Relaxed structures from a DFT study of these cases:
- a 2-atom Cu cluster on β-Si3N4(0001) with 6.0 Si-H and 6.0 NH per nm²
- a single Cu adatom on β-Si3N4(0001) with 6.0 Si-H and 6.0 NH per nm²
- a 3-atom Cu cluster on β-Si3N4(0001) with 6.0 Si-H and 6.0 NH per nm²
- a 4-atom Cu cluster on β-Si3N4(0001) with 6.0 Si-H and 6.0 NH per nm²
- a 5-atom Cu cluster on β-Si3N4(0001) with 6.0 Si-H and 6.0 NH per nm²
- a 6-atom Cu cluster on β-Si3N4(0001) with 6.0 Si-H and 6.0 NH per nm²

They can include metastable forms and reference structures, such as a clean host or a free molecule. Learned potentials proposed many of the starting structures, and made any amorphous part.

A slab (Cu3H36N60Si45, net moment 1 μB), relaxed in r2SCAN+rVV10 with the first 60 atoms held:
144
Lattice="13.1581 0 0 -6.5791 11.3953 0 0 0 26.7" pbc="T T F"
H 10.907 0.976 2
H 6.859 1.36 2
H 1.971 1.461 2
H 4.328 4.775 2
H 0.28 5.159 2
H 8.55 5.26 2
H -2.251 8.573 2
H 6.859 8.957 2
H 1.971 9.058 2
H 4.547 1.866 2.36
H -0.658 2.726 2.36
H 9.269 3.005 2.36
H -2.032 5.664 2.36
H 5.922 6.525 2.36
H 2.69 6.803 2.36
H 4.547 9.463 2.36
H -0.657 10.323 2.36
H -3.889 10.601 2.36
N 8.772 0 3.197
Si 10.487 0.212 3.197
Si 7.731 1.379 3.197
Si 1.52 2.207 3.197
N -0.204 2.392 3.197
N 4.609 2.426 3.197
N 8.752 2.779 3.197
N 2.193 3.798 3.197
Si 3.908 4.011 3.197
Si 1.152 5.177 3.197
Si 8.099 6.006 3.197
N -1.97 6.225 3.197
N 6.376 6.19 3.197
N 2.173 6.577 3.197
N -4.386 7.597 3.197
Si -2.672 7.809 3.197
Si 7.731 8.975 3.197
Si 1.52 9.804 3.197
N -0.204 9.989 3.197
N 4.609 10.023 3.197
N -4.406 10.375 3.197
N 4.386 0 4.649
N 10.985 1.02 4.649
N 1.97 1.372 4.649
N 6.782 1.406 4.649
Si 5.059 1.591 4.649
Si -1.152 2.42 4.649
Si 9.251 3.586 4.649
N -2.193 3.798 4.649
N 4.406 4.818 4.649
N 0.203 5.205 4.649
N 8.549 5.171 4.649
Si -1.52 5.39 4.649
Si 5.427 6.218 4.649
Si 2.672 7.384 4.649
N 4.386 7.597 4.649
N -2.173 8.617 4.649
N 1.97 8.969 4.649
N 6.782 9.003 4.649
Si 5.059 9.188 4.649
Si -1.152 10.017 4.649
Si -3.908 11.183 4.649
N 8.771 0.002 6.11
Si 10.486 0.204 6.095
Si 7.738 1.387 6.096
Si 1.508 2.208 6.097
N -0.218 2.393 6.104
N 4.615 2.412 6.102
N 8.761 2.793 6.104
N 2.194 3.794 6.119
Si 3.912 4 6.098
Si 1.161 5.183 6.095
Si 8.087 6.009 6.092
N -1.96 6.218 6.106
N 6.36 6.192 6.105
N 2.181 6.588 6.104
N 8.77 7.597 6.107
Si -2.674 7.801 6.091
Si 7.735 8.979 6.091
Si 1.512 9.809 6.095
N -0.215 9.983 6.098
N 4.615 10.013 6.102
N -4.397 10.384 6.108
N 10.964 1.025 7.532
N 1.969 1.38 7.546
N 6.792 1.391 7.535
N 4.39 4.816 7.54
N 0.215 5.186 7.535
N 8.568 5.193 7.53
N -2.217 8.64 7.532
N 1.987 8.991 7.532
N 6.781 8.973 7.526
Si 5.079 1.595 7.571
Si -1.164 2.41 7.568
Si 9.243 3.602 7.569
Si -1.498 5.393 7.569
Si 5.416 6.205 7.571
Si 2.659 7.403 7.569
Si 5.065 9.187 7.566
Si -1.148 10.008 7.565
Si -3.9 11.205 7.558
N -2.192 3.805 7.681
N 4.382 7.596 7.681
N -2.189 11.394 7.651
N -0.144 9.963 8.946
Si 10.471 0.259 9.008
Si 7.697 1.353 9.015
Si 1.561 2.224 9.011
N -0.146 2.37 8.951
N 4.587 2.473 8.955
N 8.698 2.748 8.953
Si 3.907 4.042 9.017
Si 1.123 5.158 9.012
Si 8.146 5.999 9
N 6.442 6.177 8.95
N -1.962 6.304 8.956
N 2.113 6.552 8.955
Si -2.675 7.857 9.001
Si 7.681 8.917 9
Si 1.557 9.797 9.01
N 4.615 10.097 8.952
N -4.482 10.379 9.02
N -4.377 7.608 9.124
N 8.772 0.004 9.153
N 2.197 3.812 9.159
H -5.018 11.072 9.548
H 4.532 1.889 9.795
H -0.606 2.675 9.8
H 9.188 2.995 9.803
H -1.974 5.767 9.814
H 5.975 6.414 9.816
H 2.599 6.804 9.806
H 4.538 9.537 9.792
H -0.603 10.344 9.785
H 10.947 1.046 10.166
H 1.985 1.407 10.174
H 6.774 1.358 10.179
H 4.38 4.833 10.173
H 0.204 5.165 10.171
H 8.598 5.221 10.172
H -2.184 8.645 10.215
H 2.016 8.997 10.165
H 6.78 8.98 10.163
Cu -3.053 10.132 10.431
Cu 4.908 0.157 11.618
Cu -3.309 10.317 12.709

A slab (Cu3H36N60Si45, net moment 1 μB), relaxed in r2SCAN+rVV10 with the first 60 atoms held:
144
Lattice="13.1581 0 0 -6.5791 11.3953 0 0 0 26.7" pbc="T T F"
H 10.907 0.976 2
H 6.859 1.36 2
H 1.971 1.461 2
H 4.328 4.775 2
H 0.28 5.159 2
H 8.55 5.26 2
H -2.251 8.573 2
H 6.859 8.957 2
H 1.971 9.058 2
H 4.547 1.866 2.36
H -0.658 2.726 2.36
H 9.269 3.005 2.36
H -2.032 5.664 2.36
H 5.922 6.525 2.36
H 2.69 6.803 2.36
H 4.547 9.463 2.36
H -0.657 10.323 2.36
H -3.889 10.601 2.36
N 8.772 0 3.197
Si 10.487 0.212 3.197
Si 7.731 1.379 3.197
Si 1.52 2.207 3.197
N -0.204 2.392 3.197
N 4.609 2.426 3.197
N 8.752 2.779 3.197
N 2.193 3.798 3.197
Si 3.908 4.011 3.197
Si 1.152 5.177 3.197
Si 8.099 6.006 3.197
N -1.97 6.225 3.197
N 6.376 6.19 3.197
N 2.173 6.577 3.197
N -4.386 7.597 3.197
Si -2.672 7.809 3.197
Si 7.731 8.975 3.197
Si 1.52 9.804 3.197
N -0.204 9.989 3.197
N 4.609 10.023 3.197
N -4.406 10.375 3.197
N 4.386 0 4.649
N 10.985 1.02 4.649
N 1.97 1.372 4.649
N 6.782 1.406 4.649
Si 5.059 1.591 4.649
Si -1.152 2.42 4.649
Si 9.251 3.586 4.649
N -2.193 3.798 4.649
N 4.406 4.818 4.649
N 0.203 5.205 4.649
N 8.549 5.171 4.649
Si -1.52 5.39 4.649
Si 5.427 6.218 4.649
Si 2.672 7.384 4.649
N 4.386 7.597 4.649
N -2.173 8.617 4.649
N 1.97 8.969 4.649
N 6.782 9.003 4.649
Si 5.059 9.188 4.649
Si -1.152 10.017 4.649
Si -3.908 11.183 4.649
Si 10.486 0.204 6.094
Si 7.738 1.383 6.095
Si 1.51 2.213 6.096
N -0.217 2.394 6.104
N 4.615 2.413 6.104
N 8.758 2.789 6.102
N 2.196 3.802 6.117
Si 3.912 4 6.097
Si 1.159 5.187 6.098
Si 8.094 6.008 6.091
N -1.964 6.211 6.105
N 6.364 6.194 6.108
N 2.183 6.589 6.102
N -4.385 7.595 6.106
Si -2.669 7.798 6.092
Si 7.739 8.977 6.091
Si 1.508 9.806 6.096
N -0.22 9.989 6.104
N 4.62 10.015 6.099
N -4.406 10.388 6.106
N 2.191 11.394 6.109
N 10.956 1.024 7.532
N 1.981 1.393 7.535
N 6.788 1.385 7.532
N 4.398 4.814 7.546
N 0.213 5.193 7.54
N 8.577 5.185 7.525
N -2.203 8.623 7.53
N 1.979 8.985 7.535
N 6.784 8.952 7.531
Si 5.074 1.587 7.568
Si -1.162 2.4 7.569
Si 9.248 3.592 7.566
Si -1.503 5.387 7.571
Si 5.405 6.213 7.558
Si 2.659 7.399 7.572
Si 5.066 9.195 7.565
Si -1.162 10.002 7.569
Si -3.921 11.201 7.569
N -2.19 3.795 7.681
N 4.386 7.601 7.653
N -2.199 11.393 7.68
N 4.604 10.088 8.947
Si 10.475 0.247 9.01
Si 7.699 1.342 9.008
Si 1.55 2.192 9.012
N -0.152 2.352 8.955
N 4.601 2.488 8.951
N 8.685 2.747 8.952
Si 3.871 4.039 9.011
Si 1.125 5.162 9.016
Si 8.177 5.993 9
N 6.412 6.113 9.021
N -1.993 6.29 8.95
N 2.143 6.534 8.955
Si -2.69 7.855 9
Si 7.69 8.952 9.002
Si 1.559 9.788 9.016
N -0.15 9.957 8.953
N -4.478 10.345 8.956
N 8.756 7.601 9.124
N 2.177 3.795 9.159
N 2.19 11.393 9.153
H 6.095 5.282 9.525
H 4.569 1.938 9.8
H -0.615 2.644 9.806
H 9.21 2.96 9.791
H -1.956 5.77 9.817
H 2.679 6.776 9.794
H 4.509 9.501 9.787
H -0.609 10.255 9.804
H -4.014 10.609 9.815
H 10.937 1.046 10.165
H 2.004 1.393 10.172
H 6.779 1.36 10.166
H 4.365 4.815 10.174
H 0.202 5.176 10.173
H 8.574 5.181 10.162
H -2.242 8.634 10.172
H 2.016 8.987 10.181
H 6.758 8.96 10.204
Cu 5.87 7.436 10.446
Cu 3.968 7.99 11.624
Cu 5.87 7.246 12.735

A slab (Cu3H36N60Si45, net moment 1 μB), relaxed in r2SCAN+rVV10 with the first 60 atoms held:
144
Lattice="13.1581 0 0 -6.5791 11.3953 0 0 0 26.7" pbc="T T F"
H 10.907 0.976 2
H 6.859 1.36 2
H 1.971 1.461 2
H 4.328 4.775 2
H 0.28 5.159 2
H 8.55 5.26 2
H -2.251 8.573 2
H 6.859 8.957 2
H 1.971 9.058 2
H 4.547 1.866 2.36
H -0.658 2.726 2.36
H 9.269 3.005 2.36
H -2.032 5.664 2.36
H 5.922 6.525 2.36
H 2.69 6.803 2.36
H 4.547 9.463 2.36
H -0.657 10.323 2.36
H -3.889 10.601 2.36
N 8.772 0 3.197
Si 10.487 0.212 3.197
Si 7.731 1.379 3.197
Si 1.52 2.207 3.197
N -0.204 2.392 3.197
N 4.609 2.426 3.197
N 8.752 2.779 3.197
N 2.193 3.798 3.197
Si 3.908 4.011 3.197
Si 1.152 5.177 3.197
Si 8.099 6.006 3.197
N -1.97 6.225 3.197
N 6.376 6.19 3.197
N 2.173 6.577 3.197
N -4.386 7.597 3.197
Si -2.672 7.809 3.197
Si 7.731 8.975 3.197
Si 1.52 9.804 3.197
N -0.204 9.989 3.197
N 4.609 10.023 3.197
N -4.406 10.375 3.197
N 4.386 0 4.649
N 10.985 1.02 4.649
N 1.97 1.372 4.649
N 6.782 1.406 4.649
Si 5.059 1.591 4.649
Si -1.152 2.42 4.649
Si 9.251 3.586 4.649
N -2.193 3.798 4.649
N 4.406 4.818 4.649
N 0.203 5.205 4.649
N 8.549 5.171 4.649
Si -1.52 5.39 4.649
Si 5.427 6.218 4.649
Si 2.672 7.384 4.649
N 4.386 7.597 4.649
N -2.173 8.617 4.649
N 1.97 8.969 4.649
N 6.782 9.003 4.649
Si 5.059 9.188 4.649
Si -1.152 10.017 4.649
Si -3.908 11.183 4.649
N 8.78 0.006 6.117
Si 10.499 0.204 6.114
Si 7.744 1.39 6.098
Si 1.503 2.212 6.094
N -0.219 2.393 6.096
N 4.615 2.41 6.107
N 8.761 2.795 6.102
N 2.191 3.797 6.117
Si 3.908 3.996 6.094
Si 1.156 5.185 6.095
Si 8.091 6.01 6.096
N -1.966 6.214 6.101
N 6.363 6.195 6.101
N 2.177 6.588 6.098
N -4.389 7.603 6.119
Si -2.668 7.799 6.096
Si 7.74 8.989 6.092
Si 1.514 9.816 6.093
N -0.216 9.99 6.103
N 4.612 10.003 6.095
N -4.4 10.396 6.107
N 6.804 1.395 7.542
N 4.39 4.812 7.532
N 0.213 5.207 7.535
N 8.553 5.191 7.537
N -2.192 8.614 7.54
N 1.984 8.992 7.532
N 6.785 9.012 7.541
Si 5.063 9.153 7.535
N 11.022 0.981 7.568
N 1.969 1.391 7.551
Si 5.092 1.594 7.573
Si -1.168 2.409 7.56
Si 9.238 3.602 7.575
Si -1.507 5.386 7.566
Si 5.419 6.193 7.561
Si 2.652 7.399 7.559
Si -1.159 10 7.568
Si -3.903 11.208 7.566
N 4.393 0.003 7.678
N 10.96 3.799 7.653
N 4.377 7.576 7.651
N -0.125 2.504 8.919
N 6.428 6.183 8.948
N -4.432 10.335 8.949
Si 7.729 1.362 9.017
Si 1.562 2.254 8.992
N 4.605 2.489 8.956
N 8.725 2.748 8.963
Si 3.918 4.057 9.015
Si 1.12 5.168 9.013
Si 8.132 5.987 9.019
N -1.992 6.272 8.956
N 2.121 6.557 8.953
Si -2.677 7.84 9.015
Si 7.723 8.949 8.992
Si 1.556 9.812 9.002
N -0.147 9.966 8.955
N 4.518 9.972 8.958
Si 10.523 0.274 9.114
N 8.791 0.003 9.163
N 2.214 3.829 9.167
N 8.766 7.599 9.167
H 4.001 9.324 9.548
H 9.378 2.834 9.747
H -0.576 2.955 9.717
H 4.665 1.972 9.823
H -2.072 5.699 9.788
H 5.957 6.439 9.806
H 2.626 6.789 9.798
H -0.594 10.317 9.792
H -3.879 10.511 9.78
H 6.792 1.359 10.164
H 2.109 1.467 10.22
H 4.401 4.839 10.173
H 0.212 5.178 10.177
H 8.566 5.194 10.183
H -2.21 8.631 10.174
H 2.017 8.997 10.153
H 6.792 9.018 10.203
Cu 5.917 10.584 10.312
Cu 11.545 1.296 10.871
Cu 0.75 0.83 10.974
H 10.848 2.649 11.106

A slab (Cu3H36N60Si45, net moment 1 μB), relaxed in PBEsol with the first 60 atoms held:
144
Lattice="13.1581 0 0 -6.5791 11.3953 0 0 0 26.7" pbc="T T F"
H 10.907 0.976 2
H 6.859 1.36 2
H 1.971 1.461 2
H 4.328 4.775 2
H 0.28 5.159 2
H 8.55 5.26 2
H -2.251 8.573 2
H 6.859 8.957 2
H 1.971 9.058 2
H 4.547 1.866 2.36
H -0.658 2.726 2.36
H 9.269 3.005 2.36
H -2.032 5.664 2.36
H 5.922 6.525 2.36
H 2.69 6.803 2.36
H 4.547 9.463 2.36
H -0.657 10.323 2.36
H -3.889 10.601 2.36
N 8.772 0 3.197
Si 10.487 0.212 3.197
Si 7.731 1.379 3.197
Si 1.52 2.207 3.197
N -0.204 2.392 3.197
N 4.609 2.426 3.197
N 8.752 2.779 3.197
N 2.193 3.798 3.197
Si 3.908 4.011 3.197
Si 1.152 5.177 3.197
Si 8.099 6.006 3.197
N -1.97 6.225 3.197
N 6.376 6.19 3.197
N 2.173 6.577 3.197
N -4.386 7.597 3.197
Si -2.672 7.809 3.197
Si 7.731 8.975 3.197
Si 1.52 9.804 3.197
N -0.204 9.989 3.197
N 4.609 10.023 3.197
N -4.406 10.375 3.197
N 4.386 0 4.649
N 10.985 1.02 4.649
N 1.97 1.372 4.649
N 6.782 1.406 4.649
Si 5.059 1.591 4.649
Si -1.152 2.42 4.649
Si 9.251 3.586 4.649
N -2.193 3.798 4.649
N 4.406 4.818 4.649
N 0.203 5.205 4.649
N 8.549 5.171 4.649
Si -1.52 5.39 4.649
Si 5.427 6.218 4.649
Si 2.672 7.384 4.649
N 4.386 7.597 4.649
N -2.173 8.617 4.649
N 1.97 8.969 4.649
N 6.782 9.003 4.649
Si 5.059 9.188 4.649
Si -1.152 10.017 4.649
Si -3.908 11.183 4.649
N 8.771 0.002 6.126
Si 10.489 0.207 6.102
Si 7.732 1.381 6.103
Si 1.514 2.206 6.104
N -0.218 2.392 6.111
N 4.618 2.419 6.102
N 8.756 2.788 6.111
N 2.191 3.796 6.124
Si 3.908 4.008 6.101
Si 1.155 5.18 6.102
Si 8.093 6.007 6.102
N -1.968 6.212 6.11
N 6.365 6.194 6.108
N 2.181 6.585 6.107
N -4.387 7.597 6.126
Si -2.671 7.805 6.103
Si 7.734 8.982 6.103
Si 1.517 9.803 6.101
N -0.213 9.991 6.106
N 4.617 10.014 6.109
N -4.399 10.386 6.107
N 10.963 1.026 7.547
N 1.981 1.381 7.55
N 4.374 4.843 7.534
N 0.204 5.184 7.544
N 8.561 5.182 7.547
N -2.197 8.625 7.549
N 2.014 8.986 7.534
N 6.788 8.99 7.548
N 6.781 1.381 7.557
Si 5.053 1.602 7.578
Si -1.152 2.408 7.584
Si 9.239 3.59 7.582
Si -1.514 5.394 7.582
Si 5.429 6.212 7.579
Si 2.672 7.386 7.577
Si 5.068 9.196 7.583
Si -1.15 10.009 7.578
Si -3.914 11.181 7.583
N 4.386 0.002 7.681
N 10.962 3.796 7.71
N 4.392 7.6 7.703
N 4.595 2.522 8.945
N -0.125 9.932 8.95
Si 10.48 0.267 9.031
Si 7.704 1.323 9.013
Si 1.572 2.198 9.023
N -0.141 2.362 8.982
N 8.693 2.726 8.978
Si 3.893 4.082 9.02
Si 1.105 5.147 9.029
Si 8.145 5.983 9.031
N 6.436 6.156 8.975
N -1.982 6.293 8.977
N 2.115 6.539 8.971
Si -2.697 7.856 9.021
Si 7.69 8.947 9.033
Si 1.579 9.767 9.022
N 4.602 10.094 8.979
N -4.444 10.326 8.977
N 2.188 3.804 9.196
N 8.764 7.594 9.199
N 2.192 11.386 9.2
H 4.484 1.94 9.816
H -0.592 2.735 9.82
H 9.233 2.939 9.819
H -2.05 5.726 9.824
H 5.97 6.48 9.824
H 2.628 6.777 9.822
H 4.557 9.529 9.828
H -3.852 10.529 9.807
H -0.621 10.003 9.877
H 10.953 1.074 10.194
H 2.065 1.375 10.238
H 4.371 4.89 10.179
H 0.166 5.168 10.188
H 8.6 5.158 10.189
H -2.211 8.67 10.249
H 2.024 8.954 10.188
H 6.749 8.961 10.191
H 6.837 1.552 10.312
Cu 5.746 0.516 10.877
Cu 3.478 0.764 11.275
Cu -2.004 10.04 11.464

A slab (Cu3H36N60Si45, net moment 1 μB), relaxed in rev-vdW-DF2 with the first 60 atoms held:
144
Lattice="13.1581 0 0 -6.5791 11.3953 0 0 0 26.7" pbc="T T F"
H 10.907 0.976 2
H 6.859 1.36 2
H 1.971 1.461 2
H 4.328 4.775 2
H 0.28 5.159 2
H 8.55 5.26 2
H -2.251 8.573 2
H 6.859 8.957 2
H 1.971 9.058 2
H 4.547 1.866 2.36
H -0.658 2.726 2.36
H 9.269 3.005 2.36
H -2.032 5.664 2.36
H 5.922 6.525 2.36
H 2.69 6.803 2.36
H 4.547 9.463 2.36
H -0.657 10.323 2.36
H -3.889 10.601 2.36
N 8.772 0 3.197
Si 10.487 0.212 3.197
Si 7.731 1.379 3.197
Si 1.52 2.207 3.197
N -0.204 2.392 3.197
N 4.609 2.426 3.197
N 8.752 2.779 3.197
N 2.193 3.798 3.197
Si 3.908 4.011 3.197
Si 1.152 5.177 3.197
Si 8.099 6.006 3.197
N -1.97 6.225 3.197
N 6.376 6.19 3.197
N 2.173 6.577 3.197
N -4.386 7.597 3.197
Si -2.672 7.809 3.197
Si 7.731 8.975 3.197
Si 1.52 9.804 3.197
N -0.204 9.989 3.197
N 4.609 10.023 3.197
N -4.406 10.375 3.197
N 4.386 0 4.649
N 10.985 1.02 4.649
N 1.97 1.372 4.649
N 6.782 1.406 4.649
Si 5.059 1.591 4.649
Si -1.152 2.42 4.649
Si 9.251 3.586 4.649
N -2.193 3.798 4.649
N 4.406 4.818 4.649
N 0.203 5.205 4.649
N 8.549 5.171 4.649
Si -1.52 5.39 4.649
Si 5.427 6.218 4.649
Si 2.672 7.384 4.649
N 4.386 7.597 4.649
N -2.173 8.617 4.649
N 1.97 8.969 4.649
N 6.782 9.003 4.649
Si 5.059 9.188 4.649
Si -1.152 10.017 4.649
Si -3.908 11.183 4.649
N 8.771 0.002 6.13
Si 10.491 0.206 6.109
Si 7.731 1.384 6.109
Si 1.513 2.205 6.11
N -0.22 2.391 6.116
N 4.622 2.415 6.111
N 8.757 2.792 6.117
N 2.193 3.797 6.126
Si 3.912 4.006 6.109
Si 1.155 5.182 6.109
Si 8.091 6.007 6.108
N -1.965 6.211 6.115
N 6.361 6.192 6.114
N 2.182 6.588 6.113
N -4.387 7.598 6.126
Si -2.669 7.805 6.108
Si 7.733 8.985 6.11
Si 1.515 9.802 6.107
N -0.216 9.99 6.112
N 4.619 10.012 6.115
N -4.398 10.389 6.114
N 2.005 8.989 7.549
N 10.962 1.021 7.562
N 1.978 1.386 7.561
N 6.788 1.389 7.573
Si 5.059 1.599 7.592
Si -1.155 2.406 7.592
Si 9.24 3.6 7.588
N 4.38 4.828 7.554
N 0.211 5.187 7.559
N 8.557 5.189 7.561
Si -1.507 5.396 7.591
Si 5.427 6.205 7.591
Si 2.668 7.39 7.588
N -2.199 8.62 7.56
N 6.794 8.992 7.563
Si 5.074 9.193 7.592
Si -1.151 10.002 7.588
Si -3.916 11.188 7.593
N 4.388 -0.001 7.694
N 10.963 3.799 7.708
N 4.391 7.598 7.705
Si 7.72 1.339 9.027
Si 1.563 2.192 9.048
N -0.15 2.362 8.995
N 4.593 2.5 8.976
N 8.703 2.742 8.995
Si 3.896 4.069 9.046
N 6.431 6.157 8.993
N -1.976 6.289 8.992
N 2.118 6.545 8.988
Si -2.687 7.856 9.044
Si 1.571 9.768 9.044
N -0.133 9.931 8.97
N 4.607 10.086 8.995
N -4.446 10.341 8.997
Si 10.488 0.26 9.054
Si 1.11 5.151 9.051
Si 8.142 5.987 9.053
Si 7.694 8.956 9.056
N 2.187 3.801 9.205
N 8.768 7.598 9.209
N 2.194 11.389 9.213
H 4.45 1.917 9.825
H -0.608 2.706 9.84
H 9.239 2.962 9.835
H -2.018 5.728 9.844
H 5.961 6.468 9.843
H 2.624 6.792 9.84
H 4.563 9.52 9.843
H -3.889 10.565 9.834
H -0.616 10.11 9.875
H 10.954 1.057 10.22
H 2.044 1.384 10.246
H 4.369 4.87 10.206
H 0.18 5.173 10.213
H 8.595 5.173 10.214
H 2.035 8.967 10.207
H 6.765 8.967 10.217
H 6.83 1.495 10.297
H -2.214 8.662 10.254
Cu 5.74 0.59 11.159
Cu 3.467 0.802 11.617
Cu -1.967 10.042 11.68

A slab (Cu3H36N60Si45, net moment 1 μB), relaxed in PBEsol with the first 60 atoms held:
144
Lattice="13.1581 0 0 -6.5791 11.3953 0 0 0 26.7" pbc="T T F"
H 10.907 0.976 2
H 6.859 1.36 2
H 1.971 1.461 2
H 4.328 4.775 2
H 0.28 5.159 2
H 8.55 5.26 2
H -2.251 8.573 2
H 6.859 8.957 2
H 1.971 9.058 2
H 4.547 1.866 2.36
H -0.658 2.726 2.36
H 9.269 3.005 2.36
H -2.032 5.664 2.36
H 5.922 6.525 2.36
H 2.69 6.803 2.36
H 4.547 9.463 2.36
H -0.657 10.323 2.36
H -3.889 10.601 2.36
N 8.772 0 3.197
Si 10.487 0.212 3.197
Si 7.731 1.379 3.197
Si 1.52 2.207 3.197
N -0.204 2.392 3.197
N 4.609 2.426 3.197
N 8.752 2.779 3.197
N 2.193 3.798 3.197
Si 3.908 4.011 3.197
Si 1.152 5.177 3.197
Si 8.099 6.006 3.197
N -1.97 6.225 3.197
N 6.376 6.19 3.197
N 2.173 6.577 3.197
N -4.386 7.597 3.197
Si -2.672 7.809 3.197
Si 7.731 8.975 3.197
Si 1.52 9.804 3.197
N -0.204 9.989 3.197
N 4.609 10.023 3.197
N -4.406 10.375 3.197
N 4.386 0 4.649
N 10.985 1.02 4.649
N 1.97 1.372 4.649
N 6.782 1.406 4.649
Si 5.059 1.591 4.649
Si -1.152 2.42 4.649
Si 9.251 3.586 4.649
N -2.193 3.798 4.649
N 4.406 4.818 4.649
N 0.203 5.205 4.649
N 8.549 5.171 4.649
Si -1.52 5.39 4.649
Si 5.427 6.218 4.649
Si 2.672 7.384 4.649
N 4.386 7.597 4.649
N -2.173 8.617 4.649
N 1.97 8.969 4.649
N 6.782 9.003 4.649
Si 5.059 9.188 4.649
Si -1.152 10.017 4.649
Si -3.908 11.183 4.649
N 8.772 0.003 6.122
Si 10.487 0.21 6.102
Si 7.734 1.385 6.104
Si 1.512 2.204 6.105
N -0.216 2.396 6.11
N 4.612 2.416 6.106
N 8.761 2.79 6.11
N 2.193 3.794 6.132
Si 3.911 4.006 6.105
Si 1.155 5.179 6.103
Si 8.092 6.006 6.1
N -1.964 6.219 6.111
N 6.362 6.195 6.111
N 2.182 6.583 6.109
N 8.769 7.597 6.118
Si -2.675 7.807 6.099
Si 7.729 8.977 6.1
Si 1.518 9.806 6.101
N -0.211 9.984 6.101
N 4.613 10.014 6.107
N -4.397 10.38 6.113
N 10.967 1.031 7.543
N 6.787 1.393 7.545
N 0.206 5.186 7.546
N 8.571 5.188 7.541
N -2.213 8.648 7.541
N 1.993 8.986 7.541
N 6.777 8.981 7.54
N 1.97 1.371 7.557
Si 5.07 1.603 7.581
Si -1.155 2.417 7.582
Si 9.24 3.59 7.585
N 4.391 4.822 7.551
Si -1.512 5.4 7.584
Si 5.426 6.211 7.584
Si 2.66 7.39 7.581
Si 5.055 9.194 7.58
Si -1.135 10.014 7.576
Si -3.894 11.192 7.569
N 4.396 0 7.66
N -2.195 3.806 7.707
N 4.382 7.597 7.702
Si 10.472 0.274 9.027
Si 7.68 1.341 9.037
Si 1.573 2.214 9.029
N -0.14 2.372 8.973
N 4.58 2.477 8.974
N 8.689 2.741 8.981
Si 3.907 4.054 9.035
Si 1.109 5.15 9.03
Si 8.158 5.995 9.019
N 6.448 6.183 8.973
N -1.968 6.315 8.978
N 2.111 6.545 8.976
Si -2.675 7.882 9.025
Si 7.669 8.918 9.024
Si 1.57 9.788 9.026
N -0.134 9.962 8.964
N 4.609 10.1 8.977
N -4.466 10.373 9.049
N 8.772 0.003 9.19
N 2.196 3.811 9.197
N -4.377 7.612 9.155
H -4.975 11.096 9.587
H 4.525 1.869 9.818
H -0.605 2.694 9.824
H 9.208 2.974 9.829
H -1.974 5.771 9.842
H 5.966 6.389 9.848
H 2.61 6.798 9.83
H 4.493 9.52 9.81
H -0.609 10.37 9.803
H 10.96 1.079 10.184
H 6.711 1.309 10.203
H 2.003 1.374 10.194
H 4.396 4.861 10.192
H 0.17 5.163 10.191
H 8.613 5.198 10.193
H 2.041 8.968 10.181
H 6.754 8.997 10.192
H -2.125 8.638 10.28
Cu -3.007 10.066 10.384
Cu 4.997 0.226 11.394
Cu -3.142 10.443 12.655
